Relaxed structures: HfPb on amorphous SiO2

The learned potential PET-MAD made the oxide and the electrode by melting and quenching. DFT then relaxed the atoms toward forces of 0.1 eV/Å.

A periodic stack of oxide and electrode (Hf23O68Pb23Si34), relaxed in r2SCAN:
148
Lattice="10.5 0 0 0 10.5 0 0 0 26.3566" pbc="T T T"
Si 5.938 1.729 0.11
Si 2.788 7.967 0.199
O 2.304 6.418 0.323
O 7.072 8.343 0.258
O 4.518 2.401 0.444
Si 5.603 9.086 0.415
O 9.548 9.497 0.412
O 8.84 3.845 0.631
Si 3.323 3.228 1.142
Si 8.456 8.558 1.123
O 7.02 2.022 1.266
O 2.39 8.927 1.449
O 9.265 7.225 1.645
Si 8.36 2.756 1.806
O 2.309 2.281 1.963
O 5.256 9.229 1.979
O 9.468 1.61 2.176
O 3.961 4.306 2.185
O 7.921 9.281 2.457
Si 2.14 9.523 2.963
O 0.562 10.027 2.955
Si 6.417 9.4 3.052
O 7.958 3.43 3.24
Si 9.566 6.851 3.192
Si 10.136 0.8 3.448
O 2.917 0.364 3.514
Si 2.287 1.887 3.536
O 6.394 0.351 3.734
O 0.259 5.772 3.651
Si 4.089 4.285 3.811
O 8.184 6.368 3.896
O 2.74 8.317 3.894
O 0.76 1.805 4.1
O 6.165 8.194 4.063
O 3.106 3.063 4.324
O 5.576 3.875 4.264
O 10.214 7.964 4.257
O 3.766 5.787 4.362
O 8.963 0.411 4.537
Si 7.09 3.455 4.629
Si 7.387 0.513 5.018
Si 3.291 7.229 4.974
Si 0.407 6.686 5.07
O 7.144 2.048 5.468
Si 8.161 6.076 5.513
O 7.677 4.549 5.669
O 1.864 6.847 5.749
Si 6.122 8.275 5.67
O 4.51 7.875 5.904
O 6.827 9.773 5.997
O 9.707 6.205 6.085
O 7.12 7.112 6.229
Pb 0.55 0.151 7.811
Pb 1.547 3.119 8.345
Pb 3.914 0.8 8.461
Pb 0.031 7.904 9.184
Pb 9.511 4.981 9.261
Pb 3.197 8.567 9.497
Pb 6.365 9.015 9.511
Pb 9.134 1.959 9.623
Pb 6.118 4.292 9.559
Hf 2.043 5.766 10.093
Hf 6.403 1.383 10.604
Hf 3.58 3.038 10.656
Hf 1.355 0.643 10.972
Hf 9.187 9.71 11.03
Hf 4.941 6.582 11.121
Hf 7.872 7.007 11.114
Hf 0.71 3.429 11.481
Hf 4.02 0.127 11.791
Hf 1.565 8.355 12.116
Hf 8.328 4.186 12.31
Hf 10.439 6.055 12.333
Hf 6.64 9.27 12.636
Hf 5.553 3.64 12.68
Hf 8.715 1.381 12.856
Hf 2.764 5.266 12.932
Pb 2.799 2.294 13.538
Hf 6.611 6.333 13.819
Pb 4.112 8.014 13.821
Hf 9.273 8.583 13.786
Hf 0.975 0.07 14.174
Pb 5.759 0.986 14.353
Hf 10.482 3.102 14.498
Hf 1.45 7.33 14.932
Hf 7.383 3.322 15.084
Pb 9.274 5.748 15.255
Pb 4.597 4.786 15.591
Hf 8.782 0.652 15.727
Pb 6.923 8.64 16.021
Pb 1.643 4.735 16.471
Pb 3.19 9.537 16.476
Pb 10.306 9.002 16.909
Pb 1.086 1.468 17.201
Pb 5.863 0.67 17.412
Pb 6.928 5.747 17.358
Pb 8.955 3.13 17.629
Pb 1.907 7.285 18.285
O 3.831 10.174 20.221
O 3.865 2.533 20.367
O 5.156 5.03 20.376
O 8.368 0.894 20.492
O 5.505 7.788 20.522
O 10.483 9.6 20.67
O 6.335 2.746 20.932
O 6.133 0.014 20.999
Si 3.473 1.093 21.013
Si 5.027 9.305 20.956
Si 4.926 3.561 21.081
O 1.869 1.056 21.187
Si 7.03 1.35 21.316
Si 5.439 6.341 21.339
Si 9.135 10.254 21.361
Si 0.905 10.421 21.783
O 8.074 9.203 22.018
O 6.747 5.888 22.267
O 4.164 6.404 22.355
O 10.064 0.549 22.488
O 4.254 1.087 22.472
O 4.484 9.033 22.463
O 4.392 3.864 22.605
O 7.582 1.589 22.834
O 1.696 9.497 22.835
Si 4.646 10.315 23.435
Si 4.106 5.228 23.483
Si 7.481 9.091 23.548
Si 6.826 6.09 23.93
O 6.232 10.145 23.852
O 6.822 7.699 23.952
Si 7.935 2.084 24.333
O 8.941 3.351 24.335
O 2.688 5.301 24.262
O 8.866 9.222 24.361
Si 1.961 9.752 24.415
O 5.408 5.464 24.466
O 3.47 10.379 24.565
O 8.06 5.599 24.9
O 0.704 0.09 25.02
O 6.512 2.362 25.078
O 1.974 8.37 25.214
O 8.722 1.053 25.305
Si 9.645 10.243 25.339
Si 9.161 4.489 25.481
O 0.207 5.077 25.469
Si 1.844 5.204 25.672
O 4.386 8.178 26.201
O 5.719 0.13 26.297
O 2.403 3.865 26.353

A periodic stack of oxide and electrode (Hf23O68Pb23Si34), relaxed in r2SCAN:
148
Lattice="10.5 0 0 0 10.5 0 0 0 27.225" pbc="T T T"
O 1.563 6.792 0.039
O 3.746 0.928 0.141
O 2.823 4.482 0.646
O 5.423 9.503 0.896
Si 6.813 8.705 1.034
O 10.177 8.468 1.131
Si 0.65 7.19 1.328
Si 4.363 0.12 1.372
O 7.97 9.77 1.389
O 10.289 5.835 1.593
O 10.19 0.499 2.027
O 1.825 2.244 1.971
O 3.115 9.8 2.007
Si 2.576 3.709 2.074
Si 9.422 9.573 2.065
O 6.657 7.56 2.207
O 5.09 1.22 2.317
O 10.034 3.217 2.464
O 1.576 7.666 2.587
Si 0.387 1.823 2.654
Si 0.012 4.746 2.778
O 3.946 3.472 2.892
O 4.111 7.491 2.918
O 1.624 4.645 2.997
Si 2.865 8.538 2.988
Si 5.597 7.885 3.385
Si 4.681 2.183 3.543
O 9.154 8.989 3.568
O 5.715 9.518 3.709
O 9.827 5.446 4.03
O 0.64 1.37 4.211
O 5.93 2.796 4.393
O 3.758 1.304 4.544
O 2.761 9.21 4.462
O 8.659 2.803 4.662
O 7.402 5.059 5.048
O 5.86 7.542 4.977
Si 7.194 3.42 5.133
Si 8.965 8.864 5.18
Si 8.925 5.657 5.335
Si 5.974 9.18 5.31
Si 3.337 10.456 5.346
O 8.992 7.275 5.638
Si 0.506 0.713 5.692
O 7.52 9.486 5.705
O 10.137 9.828 5.784
O 4.725 9.903 6.095
O 2.027 0.395 6.238
Si 9.162 2.998 6.243
O 9.603 4.588 6.425
O 10.243 1.859 6.612
O 7.551 2.968 6.714
Pb 6.457 7.358 8.7
Pb 3.317 7.328 9.085
Pb 1.495 3.064 9.24
Pb 7.902 4.925 9.572
Pb 9.211 9.005 9.569
Pb 4.655 4.028 9.904
Pb 0.267 6.505 9.94
Pb 1.543 10.371 10.071
Pb 4.537 1.127 10.528
Pb 8.725 1.548 10.529
Hf 6.445 9.341 10.878
Hf 2.402 5.349 11.618
Hf 10.14 4.108 11.685
Hf 5.378 6.423 11.656
Hf 3.253 8.569 11.837
Hf 8.091 6.912 12.136
Hf 1.904 2.269 12.219
Hf 7.052 3.959 12.266
Hf 6.933 1.192 13.008
Hf 8.841 9.492 12.997
Hf 0.592 7.175 13.349
Pb 1.151 10.119 13.435
Hf 4.434 3.433 13.463
Pb 4.142 0.448 13.605
Hf 9.763 1.963 13.798
Hf 6.097 8.63 13.805
Pb 3.502 6.539 14.063
Hf 1.488 4.293 14.317
Pb 9.08 4.916 14.312
Hf 6.261 5.725 14.576
Hf 6.98 2.985 15.39
Hf 8.634 7.689 15.375
Hf 2.133 1.721 15.502
Hf 7.943 0.119 15.569
Hf 3.072 8.98 15.551
Hf 0.165 9.888 16.292
Hf 5.183 0.658 16.393
Pb 4.222 3.737 16.48
Pb 0.833 6.916 16.509
Pb 9.935 2.388 16.814
Pb 5.98 8.075 16.865
Pb 7.891 5.25 17.38
Pb 2.623 0.226 18.019
Pb 7.356 1.79 18.443
Pb 3.236 7.75 18.446
Pb 8.345 9.211 18.415
O 0.349 3.819 19.927
O 2.625 2.755 20.791
O 6.225 6.304 20.945
O 5.095 1.547 20.982
Si 1.026 2.755 21.019
O 0.487 1.223 21.108
O 8.714 4.907 21.103
Si 10.327 4.78 21.18
O 0.225 8.947 21.166
Si 4.064 2.755 21.491
O 4.758 4.193 21.454
O 0.401 6.286 21.473
Si 7.682 6.023 21.681
O 8.557 7.377 21.81
Si 10.164 7.644 21.984
Si 0.383 10.365 21.993
Si 5.441 5.471 22.162
O 0.51 3.729 22.259
Si 5.058 0.903 22.501
O 4.349 9.954 22.631
O 1.717 10.227 22.912
O 9.515 10.375 22.904
O 3.996 2.095 23
O 6.89 5.313 22.963
O 4.322 6.101 23.122
O 6.436 0.989 23.338
O 10.331 8.033 23.584
Si 3.068 9.701 23.627
O 2.992 8.136 24.029
Si 9.385 9.271 24.121
O 0.077 2.224 24.442
O 7.947 8.571 24.381
Si 4.022 6.959 24.47
O 5.434 7.638 24.909
O 3.365 0.037 24.966
Si 6.536 1.079 24.97
O 8.014 1.628 25.387
Si 6.682 8.54 25.397
O 9.809 10.206 25.401
Si 9.624 1.343 25.487
O 5.245 1.924 25.494
O 2.54 2.413 25.633
O 3.362 5.986 25.608
O 6.279 10.096 25.557
Si 0.988 2.858 25.689
Si 3.737 1.351 25.827
O 1.103 4.473 25.914
O 10.464 2.04 26.75
Si 2.226 5.427 26.655
O 7.126 7.981 26.85

A periodic stack of oxide and electrode (Hf23O68Pb23Si34), relaxed in r2SCAN:
148
Lattice="10.5 0 0 0 10.5 0 0 0 27.7663" pbc="T T T"
Si 2.967 5.399 0.055
Si 1.522 9.626 0.26
O 0.574 2.182 0.459
Si 0.287 6.7 0.51
O 1.446 5.562 0.627
O 0.939 8.169 0.578
O 6.565 8.531 0.935
O 3.849 4.543 1.141
Si 3.967 2.908 1.241
O 1.536 0.034 1.604
O 9.631 6.684 1.628
Si 1.232 1.619 1.849
O 5.256 2.305 2.013
O 2.642 2.396 2.027
O 7.152 0.376 2.286
Si 6.844 9.254 2.336
Si 6.311 1.591 3.018
O 8.116 8.438 3.019
O 5.342 9.168 2.999
O 0.214 1.827 3.098
Si 9.246 7.237 3.088
O 7.149 2.796 3.704
O 0.184 7.586 3.823
O 8.693 5.951 3.894
Si 4.61 10.052 4.149
O 3.126 0.28 4.166
O 5.606 0.832 4.288
Si 10.41 2.291 4.643
O 10.444 3.931 4.634
O 4.553 4.899 5.022
Si 9.408 5.115 5.089
O 2.186 5.971 5.13
Si 0.933 7.034 5.174
O 8.912 1.961 5.293
Si 7.559 2.967 5.283
O 4.436 8.93 5.298
O 1.114 1.566 5.489
Si 2.646 1.011 5.582
O 3.622 2.289 5.828
O 8.159 4.386 5.796
O 1.593 8.366 5.812
Si 4.603 3.568 6.044
O 10.256 6.206 5.962
O 6.132 2.951 6.133
Si 3.531 5.76 6.056
Si 3.13 8.716 6.249
O 2.86 10.304 6.714
O 3.639 7.224 6.842
O 3.794 4.537 7.174
Pb 9.932 1.001 8.849
Pb 8.389 3.629 9.361
Pb 1.946 2.812 9.471
Pb 5.614 6.273 9.868
Pb 4.404 0.064 10.118
Pb 9.075 8.689 10.502
Pb 0.109 5.403 10.585
Hf 7.54 0.955 10.711
Pb 3.003 7.613 10.661
Pb 5.216 3.196 10.751
Hf 1.216 10.31 11.037
Hf 7.921 5.496 11.784
Hf 6.417 8.747 11.789
Hf 10.471 2.385 11.972
Hf 2.655 4.865 12.037
Hf 2.863 1.943 12.42
Hf 0.643 7.886 12.652
Hf 5.643 0.751 13.007
Pb 7.773 2.846 13.122
Pb 5.293 6.369 13.102
Pb 3.443 9.255 13.371
Hf 8.673 10.475 13.369
Hf 10.428 5.192 13.783
Pb 8.404 7.563 13.874
Hf 0.974 0.226 13.96
Hf 4.934 3.679 14.094
Hf 2.573 6.425 14.704
Pb 2.041 3.402 15.012
Hf 5.964 9.052 15.026
Hf 7.732 4.913 15.213
Hf 3.838 1.071 15.343
Hf 9.758 2.246 15.497
Hf 6.74 1.735 15.662
Hf 0.177 7.802 15.772
Pb 5.215 6.414 16.489
Hf 3.196 8.767 16.618
Hf 10.457 4.886 16.798
Pb 8.492 10.157 16.889
Pb 1.013 0.112 17.079
Hf 4.819 3.541 17.134
Pb 8.254 6.911 17.681
Pb 5.234 0.151 17.87
Pb 8.087 3.384 17.898
Pb 2.171 6.413 18.013
Pb 2.75 1.907 18.643
Pb 6.075 5.277 19.362
O 8.067 1.372 20.445
O 10.438 2.613 20.809
O 0.083 10.446 20.967
Si 9.604 1.247 21.122
O 0.624 7.728 21.21
O 1.177 4.972 21.503
Si 7.369 1.282 21.968
Si 0.359 3.63 21.994
Si 0.359 9.165 21.967
O 6.41 10.466 21.956
Si 1.169 6.486 22.141
O 8.899 1.247 22.61
O 2.639 6.933 22.69
O 9.549 4.188 22.803
O 9.462 9.05 22.771
O 6.541 2.369 22.886
O 1.689 9.35 22.932
O 4.397 8.901 23.007
O 1.164 2.703 23.079
Si 5.738 9.761 23.276
O 0.151 6.454 23.41
Si 2.916 8.362 23.439
O 6.986 8.873 23.852
Si 9.937 5.154 24.058
Si 8.587 9.156 24.109
O 5.309 0.501 24.252
Si 5.933 2.01 24.377
Si 1.067 2.872 24.699
O 8.74 0.075 24.848
O 4.883 3.097 24.943
O 0.597 4.411 24.928
O 8.642 5.555 24.927
O 2.892 8.149 25.056
O 9.2 8.101 25.139
O 2.469 2.388 25.31
O 7.054 1.927 25.537
O 10.498 2.014 25.533
Si 3.692 3.117 26.047
Si 8.773 6.805 25.962
Si 7.905 0.678 26.088
O 5.161 8.375 26.333
O 3.163 4.6 26.417
Si 3.589 8.197 26.528
O 7.408 7.166 26.72
O 7.073 9.944 26.663
O 10.016 6.43 26.9
O 0.592 10.38 26.942
Si 10.417 1.35 26.997
Si 6.56 8.496 27.102
O 8.838 1.21 27.287
O 2.993 9.44 27.381
O 4.056 2.38 27.455
O 3.442 6.889 27.465

A periodic stack of oxide and electrode (Hf23O68Pb23Si34), relaxed in r2SCAN:
148
Lattice="10.5 0 0 0 10.5 0 0 0 26.6175" pbc="T T T"
Si 7.2 3.335 0.32
O 5.924 4.33 0.285
Si 4.387 4.755 0.585
O 2.527 1.389 0.821
O 10.47 2.148 0.78
O 8.568 4.067 0.779
O 8.495 8.886 1.171
O 6.985 2.122 1.381
O 0.57 4.666 1.358
O 4.247 6.147 1.409
Si 3.236 7.409 1.419
Si 9.924 3.52 1.465
O 3.76 3.614 1.535
Si 3.379 2.121 1.976
O 1.797 6.945 1.993
O 9.636 6.717 2.111
O 4.716 1.243 2.196
Si 0.562 5.974 2.324
O 3.849 8.58 2.345
Si 8.975 8.128 2.519
Si 6.203 1.631 2.714
O 9.64 3.321 3.058
O 2.42 2.246 3.27
O 7.638 8.041 3.425
O 10.129 8.846 3.402
O 7.046 0.452 3.493
O 5.995 2.8 3.836
O 6.894 5.521 3.819
O 0.575 5.408 3.856
Si 4.121 8.747 3.913
O 0.299 0.735 3.97
Si 6.714 7.083 4.315
O 4.547 10.252 4.345
Si 10.235 4.106 4.362
O 5.216 7.654 4.383
Si 1.446 1.777 4.456
O 2.72 8.619 4.722
Si 10.28 9.858 4.65
Si 7.481 0.286 5.08
O 0.734 3.075 5.12
O 9.005 4.563 5.314
Si 7.498 5.137 5.319
O 8.834 10.004 5.316
Si 6.217 2.657 5.444
O 2.318 0.905 5.497
O 7.588 1.802 5.652
O 7.338 6.704 5.814
Si 2.336 9.791 5.805
Si 4.862 0.14 5.913
O 0.745 9.445 5.915
O 6.372 10.038 6.032
O 4.997 1.763 6.069
O 6.479 4.116 6.071
O 3.693 9.865 6.782
Pb 3.119 5.826 7.819
Pb 8.935 8.31 8.742
Pb 3.91 2.912 9.163
Pb 0.793 4.129 9.205
Pb 6.205 5.926 9.299
Pb 7.253 0.493 9.542
Pb 1.457 9.797 9.837
Hf 0.912 6.949 9.919
Hf 3.967 8.056 10.028
Hf 8.775 5.352 10.544
Hf 4.255 0.37 10.707
Hf 6.428 3.288 11.031
Hf 3.528 5.445 10.954
Hf 1.532 1.967 11.053
Hf 6.997 8.439 11.1
Hf 9.588 10.084 11.919
Pb 9.245 2.71 11.996
Hf 1.111 4.778 12.391
Hf 3.828 2.773 12.54
Hf 6.405 5.896 12.561
Hf 2.019 7.878 12.564
Pb 6.507 0.618 12.671
Pb 9.602 7.109 12.703
Hf 4.828 8.524 12.994
Pb 2.544 0.195 13.494
Pb 3.658 5.617 13.982
Hf 6.278 3.322 14.119
Hf 7.563 8.752 14.195
Hf 0.91 2.604 14.282
Hf 8.902 4.544 14.421
Hf 8.713 1.261 14.697
Hf 0.079 9.253 14.757
Hf 0.911 6.176 15.204
Hf 3.039 8.377 15.491
Pb 5.436 10.452 15.735
Hf 6.057 5.765 15.824
Pb 4.041 2.861 16.208
Pb 8.767 6.954 16.52
Pb 0.811 0.815 16.905
Pb 7.545 3.181 16.927
Pb 0.125 3.847 17.164
Pb 3.195 5.701 17.228
Pb 8.3 10.103 17.292
Pb 5.515 7.935 17.773
Pb 0.915 8.165 17.796
Pb 3.657 10.408 18.2
O 4.572 3.333 19.718
O 2.255 1.605 20.684
O 7.122 2.578 20.732
O 9.959 2.603 20.79
Si 3.355 2.873 20.773
O 2.05 3.905 20.936
Si 5.703 3.376 20.966
O 8.658 0.386 21.194
Si 1.035 2.615 21.261
O 10.077 8.476 21.282
Si 8.523 2.002 21.381
O 6.062 4.891 21.446
O 8.267 6.321 21.578
O 4.523 2.74 21.964
Si 9.384 9.761 22.091
Si 9.24 7.422 22.245
Si 7.03 5.707 22.457
O 0.939 2.373 22.86
O 8.405 8.711 22.91
O 8.354 2.265 22.967
O 6.399 6.982 23.228
O 10.372 10.455 23.17
O 10.099 6.645 23.377
O 7.556 4.694 23.594
O 1.872 4.592 23.664
Si 0.891 3.386 24.1
Si 8.314 3.379 24.136
O 3.019 6.851 24.178
O 4.741 8.845 24.326
O 9.854 3.761 24.458
Si 6.066 7.857 24.547
O 0.807 8.535 24.697
Si 0.147 10.005 24.708
Si 2.4 5.524 24.856
Si 0.065 7.103 24.871
Si 3.883 7.754 25.195
O 7.514 2.812 25.423
O 7.115 8.656 25.437
O 1.111 0.461 25.529
O 1.572 2.907 25.474
O 1.034 6.041 25.588
O 5.241 6.881 25.576
O 9.273 9.985 25.551
O 9.285 7.322 25.824
O 3.456 4.86 25.873
Si 8.524 8.709 26.185
Si 1.268 1.718 26.509
O 3.078 8.069 26.555

A periodic stack of oxide and electrode (Hf23O68Pb23Si34), relaxed in r2SCAN:
148
Lattice="10.5 0 0 0 10.5 0 0 0 27.3008" pbc="T T T"
O 5.921 4.484 0.131
Si 0.96 6.125 0.302
O 1.562 1.835 0.499
Si 0.636 3.186 0.643
O 4.844 8.103 0.725
O 7.469 9.729 0.771
O 1.199 4.659 0.96
O 1.099 9.753 0.98
O 0.503 7.201 1.426
Si 5.832 5.197 1.571
O 7.07 6.31 1.709
O 10.008 2.969 1.795
O 4.353 5.819 1.804
Si 4.199 7.436 2.04
Si 1.21 8.529 2.05
O 2.735 8.055 2.3
Si 7.738 10.176 2.278
O 9.271 0.158 2.477
O 6.757 0.989 2.453
O 6.41 4.388 2.902
Si 7.545 5.601 3.133
O 9.064 5.068 3.164
Si 9.817 3.636 3.265
O 5.064 7.762 3.337
O 7.484 8.939 3.315
O 0.52 9.039 3.44
Si 10.273 10.467 3.746
Si 5.929 1.219 3.799
O 0.956 1.093 3.886
O 4.472 1.921 3.951
O 0.781 3.722 3.989
O 8.933 2.681 4.207
Si 6.408 8.027 4.176
O 5.587 10.203 4.272
O 7.233 6.611 4.351
Si 1.11 2.395 4.886
O 6.845 1.782 4.998
O 9.325 0.195 5.073
Si 3.928 1.742 5.506
Si 9.07 1.765 5.574
O 2.539 2.503 5.588
O 5.848 8.337 5.725
Si 5.319 9.873 5.847
O 3.852 0.14 5.976
O 0.054 2.237 6.099
O 4.998 2.453 6.508
Si 6.529 1.763 6.671
O 6.26 0.145 6.923
O 8.157 2.026 6.907
Pb 10.399 7.994 8.619
Pb 2.382 4.371 9.011
Pb 6.04 2.837 9.223
Pb 3.3 1.077 9.844
Pb 9.865 4.858 9.861
Pb 4.878 6.267 10.193
Pb 7.937 9.315 10.186
Pb 2.458 8.361 10.62
Pb 8.897 1.792 10.668
Hf 0.361 10.273 11.386
Hf 1.219 2.739 11.514
Hf 4.059 3.495 11.63
Hf 9.954 7.205 11.652
Hf 6.135 1.017 11.765
Hf 7.201 4.072 11.819
Hf 2.052 5.757 12.107
Hf 4.936 8.688 12.635
Pb 7.283 6.865 12.662
Hf 3.201 0.687 12.982
Hf 8.581 9.492 13.259
Pb 10.09 4.402 13.459
Hf 4.725 5.791 13.58
Hf 1.202 8.61 13.609
Hf 8.193 1.912 13.937
Hf 5.5 2.963 13.987
Hf 0.586 0.957 14.212
Hf 2.474 3.566 14.163
Hf 6.045 0.059 14.59
Hf 7.465 4.841 14.975
Pb 9.459 7.213 15.325
Pb 2.112 6.267 15.428
Hf 3.636 8.809 15.363
Hf 6.459 7.768 15.532
Pb 3.6 1.508 16.133
Hf 8.789 10.276 16.077
Hf 4.753 4.863 16.378
Pb 9.7 2.755 16.552
Hf 6.78 2.353 16.744
Pb 1.182 9.543 16.866
Pb 1.872 3.984 17.518
Pb 5.967 9.9 17.69
Pb 7.163 5.404 18.04
Pb 4.276 7.315 18.206
Pb 8.679 8.257 18.406
Pb 4.803 2.933 18.958
Pb 8.191 1.088 19.197
O 9.061 4.302 20.22
O 0.937 5.668 20.523
O 0.991 2.93 20.577
Si 0.109 4.277 20.836
O 2.165 0.501 21.497
O 2.187 8.143 21.541
Si 1.628 6.58 21.742
Si 1.287 1.872 21.812
Si 8.474 4.66 21.759
O 8.357 6.271 21.889
O 9.294 8.71 21.876
O 10.292 1.163 22.02
O 2.772 5.525 22.244
O 7.134 3.941 22.291
O 9.956 4.227 22.379
Si 2.064 9.589 22.366
Si 9.753 10.172 22.525
Si 9.36 7.278 22.69
O 0.398 6.777 22.753
O 2.069 2.904 22.887
O 4.571 3.716 23.113
Si 3.022 4.236 23.237
O 0.646 9.645 23.194
O 8.35 10.492 23.234
Si 6.128 3.421 23.491
O 3.12 9.772 23.572
O 6.453 1.831 23.712
O 8.91 7.176 24.234
Si 7.743 1.031 24.291
O 8.947 2.078 24.625
O 2.761 4.978 24.691
O 6.464 4.179 24.864
O 2.226 7.752 24.85
Si 2.681 9.326 25.081
Si 2.951 6.409 25.469
O 7.475 0.193 25.645
O 4.526 6.769 25.639
Si 9.048 6.874 25.821
O 1.637 10.344 25.822
O 6.475 8.38 26
O 4.023 9.356 25.963
Si 9.284 2.293 26.192
Si 7.111 4.372 26.332
O 7.958 5.749 26.254
O 10.446 6.245 26.345
Si 4.966 8.129 26.428
O 8.95 8.382 26.441
O 10.478 3.338 26.456
Si 7.646 9.342 26.541
O 9.878 0.874 26.82
O 7.95 3.038 26.773
O 2.425 6.405 26.993
Si 0.936 0.429 27.187

A periodic stack of oxide and electrode (Hf23O68Pb23Si34), relaxed in r2SCAN:
148
Lattice="10.5 0 0 0 10.5 0 0 0 25.0865" pbc="T T T"
Si 6.838 5.482 0.282
Si 4.102 6.622 0.435
O 9.244 3.268 0.46
O 3.238 5.285 0.812
O 8.222 0.135 0.923
Si 4.288 0.911 0.897
O 5.609 6.305 0.873
Si 0.591 7.773 0.923
O 5.631 10.463 0.864
O 0.877 6.183 1.027
O 9.475 7.942 0.977
O 1.193 3.505 1.273
O 3.663 7.917 1.275
O 3.012 10.495 1.268
O 8.031 5.639 1.375
Si 1.827 4.993 1.548
Si 10.196 3.007 1.739
O 4.4 2.078 2.03
Si 8.649 6.99 1.995
O 1.348 8.626 2.1
Si 2.905 9.099 2.051
O 10.05 1.443 2.255
Si 8.555 0.746 2.379
O 7.602 2.025 2.621
O 7.454 7.83 2.677
O 9.724 3.992 2.93
O 9.786 6.706 3.101
O 1.937 5.042 3.171
O 5.909 3.89 3.372
Si 4.715 2.72 3.498
O 3.65 9.412 3.487
O 8.216 10.167 3.568
Si 7.018 2.776 3.925
O 3.727 6.923 3.942
Si 7.58 8.716 4.023
O 3.338 3.113 4.256
O 5.753 1.811 4.44
Si 4.41 8.346 4.446
Si 9.705 3.998 4.548
Si 2.126 4.155 4.526
O 6.002 8.654 4.574
Si 9.919 6.95 4.683
O 8.291 3.192 4.87
O 0.711 3.429 4.937
O 0.992 7.375 4.975
O 8.716 8.032 5.017
Si 2.541 6.857 5.119
O 9.613 5.458 5.265
O 2.499 5.318 5.627
O 3.457 8.12 5.889
Pb 5.828 0.362 7.574
Pb 7.465 4.355 7.818
Hf 3.784 8.77 8.009
Pb 1.433 0.111 8.082
Pb 6.591 7.266 8.073
Pb 4.361 3.448 8.197
Pb 0.396 7.757 8.761
Pb 8.432 10.079 9.073
Pb 3.473 6.256 9.505
Hf 6.761 2.203 9.821
Pb 1.357 2.445 9.87
Pb 9.582 4.883 9.977
Hf 4.047 0.793 10.133
Hf 5.66 8.745 10.445
Hf 2.526 8.886 10.835
Hf 6.317 5.437 10.867
Hf 8.48 7.685 10.928
Hf 3.707 3.724 11.406
Hf 0.021 10.419 11.427
Hf 0.869 6.629 11.845
Pb 8.618 2.522 12.133
Hf 7.678 10.267 12.285
Hf 5.501 1.801 12.498
Hf 0.8 3.671 12.555
Hf 3.69 6.44 12.587
Hf 2.533 1.228 12.81
Hf 8.852 5.45 13.024
Pb 4.679 9.553 13.122
Hf 6.637 7.366 13.215
Hf 5.763 4.519 13.734
Hf 9.46 8.311 13.658
Pb 1.809 8.967 13.905
Hf 3.018 3.8 14.415
Hf 10.253 0.95 14.452
Hf 0.979 6.277 14.84
Pb 7.746 2.551 15.106
Hf 5.038 1.3 15.239
Pb 7.476 9.703 15.459
Pb 4.475 6.639 15.57
Pb 0.143 3.65 15.761
Pb 8.189 6.254 15.943
Pb 2.27 0.967 16.193
Pb 0.037 8.777 16.664
Pb 4.803 3.707 16.927
Pb 4.639 9.31 17.117
Pb 2.282 5.498 17.43
O 7.751 0.017 19.265
O 9.635 1.901 19.559
O 2.007 2.214 19.745
O 6.907 7.665 19.72
O 7.189 2.689 19.997
O 4.631 2.914 20.019
Si 8.171 1.401 20.108
Si 7.284 9.191 20.146
O 1.561 6.074 20.328
Si 0.485 2.26 20.377
O 6.079 5.14 20.419
Si 5.981 3.53 20.687
Si 3.271 2.501 20.772
Si 6.722 6.544 20.947
O 0.311 3.769 21.023
O 6.233 9.889 21.234
O 8.437 9.011 21.337
Si 1.527 4.788 21.398
O 0.572 1.092 21.474
O 3.35 7.662 21.509
O 2.817 3.833 21.595
O 8.16 6.103 21.592
Si 1.85 7.11 21.587
O 8.168 1.03 21.725
O 3.607 1.279 21.784
O 0.907 8.374 21.914
O 5.812 7.318 22.064
Si 7.565 10.088 22.23
O 5.835 3.281 22.307
O 1.597 5.859 22.654
Si 4.435 7.938 22.675
Si 0.532 0.905 23.053
O 8.214 3.269 23.127
Si 8.723 6.186 23.114
O 4.261 9.518 23.126
Si 3.516 0.475 23.187
Si 0.097 8.629 23.3
O 9.396 7.599 23.373
O 10.034 10.163 23.398
O 1.948 0.33 23.542
Si 6.711 3.055 23.646
O 9.81 5.049 23.597
O 0.18 2.364 23.662
O 7.242 9.72 23.765
Si 9.555 3.49 23.973
O 7.401 6.153 24.027
O 4.065 7.016 23.959
O 6.694 1.591 24.272
O 4.068 1.382 24.439
O 1.072 8.338 24.573
O 6.348 4.01 24.912
Si 6.948 0.206 25.027
